Relaxed structures: P3221 SiO2(10-10) on C2/c Ta2O5(100)

1 cell of SiO2(10-10) on 1 of Ta2O5(100), with [1-210] along [010]; the film is strained by +2.4% and −0.7% in the plane and −0.5% along its normal. The learned potential PET-MAD placed the film on the substrate, for up to three pairs of terminations. DFT then relaxed up to 6 Å on each side of the interface, with the rest of the substrate held and the rest of the film rigid, and the same atoms of each slab alone.

The interface (60 O, 15 Si and 12 Ta atoms), relaxed in r2SCAN+rVV10:
87
Lattice="4.8378 0 0 0 5.5109 0 0 0 53.76" pbc="T T F"
O 4.69 2.388 7.259
O 0.137 5.141 7.261
Ta 3.755 0.892 8.066
O 2.269 2.119 8.074
Ta 1.074 3.646 8.068
O 2.556 4.876 8.073
O 4.342 0.986 9.861
O 0.492 3.737 9.864
O 2.139 0.108 11.201
O 2.699 2.864 11.201
Ta 3.644 1.339 11.595
Ta 1.195 4.095 11.596
O 0.348 2.291 12.41
O 4.49 5.046 12.41
O 2.767 1.221 13.514
O 2.071 3.976 13.514
Ta 1.231 2.188 14.331
Ta 3.607 4.943 14.331
O 0.273 0.659 14.716
O 4.565 3.414 14.716
O 1.959 2.548 16.062
O 2.879 5.304 16.062
O 4.565 1.682 17.407
O 0.273 4.437 17.407
Ta 3.607 0.153 17.793
Ta 1.231 2.908 17.793
O 2.071 1.12 18.61
O 2.767 3.876 18.61
O 4.494 0.059 19.716
O 0.353 2.801 19.723
Ta 3.626 3.766 20.475
Ta 1.165 1.018 20.6
O 2.7 2.241 20.919
O 2.148 4.998 20.923
O 4.416 4.176 22.192
O 0.538 1.309 22.348
O 2.132 3.194 23.599
O 2.615 0.348 23.871
Ta 3.642 4.256 23.873
Ta 1.204 1.639 24.192
O 4.529 2.734 24.648
O 0.152 5.447 25.069
O 1.92 1.966 25.999
O 3.131 4.325 26.331
Si 4.579 5.069 26.609
Si 2.107 3.2 26.994
O 0.739 4.009 27.297
O 4.455 0.854 27.551
O 2.702 2.662 28.396
Si 3.643 1.417 28.831
O 2.78 0.167 29.389
O 4.65 1.992 29.954
O 0.795 4.394 30.546
Si 2.26 5.026 30.773
Si 4.682 3.189 31.052
O 3.217 3.824 31.282
O 2.23 0.715 31.858
O 0.375 2.55 32.435
Si 1.299 1.353 33.011
O 0.375 0.155 33.587
O 2.231 1.992 34.162
O 3.216 4.393 34.74
Si 4.681 5.027 34.97
Si 2.263 3.189 35.251
O 0.798 3.824 35.481
O 4.649 0.715 36.057
O 2.794 2.55 36.634
Si 3.718 1.353 37.21
O 2.794 0.155 37.786
O 4.649 1.992 38.361
O 0.797 4.393 38.939
Si 2.262 5.027 39.169
Si 4.682 3.189 39.45
O 3.217 3.824 39.68
O 2.23 0.715 40.256
O 0.382 2.555 40.834
Si 1.297 1.351 41.407
O 0.368 0.168 41.996
O 2.219 1.961 42.581
O 3.224 4.36 43.061
Si 4.672 5.003 43.355
Si 2.272 3.192 43.636
O 0.816 3.834 43.867
O 4.515 0.657 44.479
O 2.852 2.579 45.017
Si 3.305 1.101 45.454
O 2.631 0.244 46.496

The strained slab of P3221 SiO2(10-10) alone (30 O and 15 Si atoms), relaxed in r2SCAN+rVV10:
45
Lattice="4.8378 0 0 0 5.5109 0 0 0 34.56" pbc="T T F"
O 2.04 1.815 6.964
O 3.826 3.988 7.253
Si 2.532 3.016 7.772
Si 0.069 4.857 7.969
O 1.5 4.29 8.105
O 4.619 0.612 8.847
O 3.008 2.66 9.333
Si 3.718 1.38 9.975
O 2.761 0.218 10.562
O 4.674 1.969 11.145
O 0.799 4.39 11.689
Si 2.261 5.037 11.928
Si 4.681 3.191 12.216
O 3.216 3.826 12.446
O 2.229 0.717 13.022
O 0.374 2.553 13.599
Si 1.298 1.355 14.175
O 0.374 0.157 14.751
O 2.23 1.995 15.326
O 3.215 4.396 15.904
Si 4.68 5.03 16.134
Si 2.262 3.191 16.415
O 0.797 3.826 16.645
O 4.648 0.717 17.221
O 2.793 2.553 17.798
Si 3.717 1.355 18.374
O 2.793 0.157 18.95
O 4.649 1.995 19.525
O 0.796 4.396 20.103
Si 2.261 5.03 20.333
Si 4.681 3.191 20.614
O 3.216 3.826 20.844
O 2.229 0.717 21.42
O 0.381 2.557 21.997
Si 1.296 1.353 22.571
O 0.367 0.17 23.16
O 2.218 1.963 23.745
O 3.223 4.363 24.225
Si 4.671 5.005 24.52
Si 2.271 3.194 24.8
O 0.815 3.836 25.031
O 4.514 0.659 25.643
O 2.851 2.581 26.181
Si 3.305 1.103 26.618
O 2.63 0.246 27.66

The interface (60 O, 15 Si and 12 Ta atoms), relaxed in r2SCAN+rVV10:
87
Lattice="4.8378 0 0 0 5.5109 0 0 0 51.84" pbc="T T F"
O 4.69 2.388 6.551
O 0.137 5.141 6.553
Ta 3.755 0.892 7.359
O 2.269 2.119 7.366
Ta 1.074 3.646 7.36
O 2.556 4.876 7.365
O 4.342 0.986 9.154
O 0.492 3.737 9.156
O 2.139 0.108 10.494
O 2.699 2.864 10.493
Ta 3.644 1.339 10.887
Ta 1.195 4.095 10.888
O 0.348 2.291 11.702
O 4.49 5.046 11.702
O 2.767 1.221 12.806
O 2.071 3.976 12.806
Ta 1.231 2.188 13.623
Ta 3.607 4.943 13.623
O 0.273 0.659 14.009
O 4.565 3.414 14.009
O 1.959 2.548 15.354
O 2.879 5.304 15.354
O 4.565 1.682 16.699
O 0.273 4.437 16.699
Ta 3.607 0.153 17.085
Ta 1.231 2.908 17.085
O 2.071 1.12 17.902
O 2.767 3.876 17.902
O 4.494 0.059 19.02
O 0.354 2.804 19.012
Ta 3.621 3.769 19.768
Ta 1.164 1.03 19.893
O 2.709 2.24 20.204
O 2.152 5.002 20.213
O 4.436 4.082 21.509
O 0.555 1.393 21.632
O 2.612 0.278 22.836
O 2.16 3.155 23.185
Ta 3.703 4.317 23.178
Ta 1.264 1.436 23.5
O 0.109 5.486 24.072
O 4.513 2.682 24.258
O 2.291 1.39 25.193
Si 3.553 2.314 25.556
O 2.992 3.793 26
O 4.518 1.7 26.68
O 0.869 4.898 27.213
Si 2.335 4.269 27.413
Si 4.711 0.532 27.774
O 3.283 5.374 28.107
O 2.272 2.95 28.356
O 0.444 1.196 29.128
Si 1.413 2.397 29.607
O 0.544 3.641 30.172
O 2.392 1.801 30.746
O 3.377 4.911 31.324
Si 0.005 4.277 31.554
Si 2.424 0.604 31.835
O 0.959 5.48 32.065
O 4.81 3.079 32.641
O 2.955 1.242 33.218
Si 3.879 2.441 33.794
O 2.955 3.638 34.37
O 4.811 1.801 34.945
O 0.958 4.911 35.523
Si 2.424 4.277 35.753
Si 0.005 0.604 36.034
O 3.378 5.48 36.264
O 2.391 3.079 36.84
O 0.536 1.242 37.417
Si 1.46 2.441 37.993
O 0.536 3.638 38.569
O 2.392 1.801 39.144
O 3.377 4.911 39.722
Si 0.005 4.277 39.952
Si 2.423 0.61 40.233
O 0.963 5.471 40.48
O 4.829 3.061 41.03
O 2.921 1.298 41.604
Si 3.88 2.455 42.193
O 3.165 3.714 42.87
O 4.796 1.683 43.31
O 1.701 5.396 44.079
Si 0.253 0.422 44.191
Si 2.71 4.102 44.426
O 4.022 5.066 44.932
O 2.197 2.943 45.28

The strained slab of P3221 SiO2(10-10) alone (30 O and 15 Si atoms), relaxed in r2SCAN+rVV10:
45
Lattice="4.8378 0 0 0 5.5109 0 0 0 34.56" pbc="T T F"
O 2.566 1.101 7.345
Si 3.373 2.116 8.12
O 2.988 3.648 8.41
O 4.682 1.767 9
O 0.948 4.9 9.586
Si 2.416 4.285 9.784
Si 4.825 0.572 10.095
O 3.367 5.448 10.373
O 2.369 3.042 10.84
O 0.524 1.237 11.462
Si 1.453 2.434 12.024
O 0.541 3.64 12.603
O 2.386 1.797 13.178
O 3.372 4.907 13.756
Si 4.837 4.273 13.986
Si 2.419 0.6 14.267
O 0.953 5.476 14.497
O 4.804 3.075 15.073
O 2.949 1.239 15.65
Si 3.873 2.437 16.226
O 2.949 3.634 16.802
O 4.805 1.797 17.377
O 0.953 4.907 17.955
Si 2.418 4.273 18.185
Si 0 0.6 18.466
O 3.372 5.476 18.696
O 2.385 3.075 19.272
O 0.53 1.239 19.849
Si 1.454 2.437 20.425
O 0.53 3.634 21.002
O 2.386 1.797 21.576
O 3.372 4.907 22.154
Si 4.837 4.273 22.384
Si 2.417 0.606 22.666
O 0.957 5.468 22.913
O 4.823 3.057 23.462
O 2.915 1.294 24.036
Si 3.874 2.451 24.625
O 3.16 3.71 25.302
O 4.79 1.679 25.742
O 1.695 5.392 26.511
Si 0.247 0.418 26.623
Si 2.704 4.098 26.858
O 4.016 5.062 27.364
O 2.191 2.939 27.712
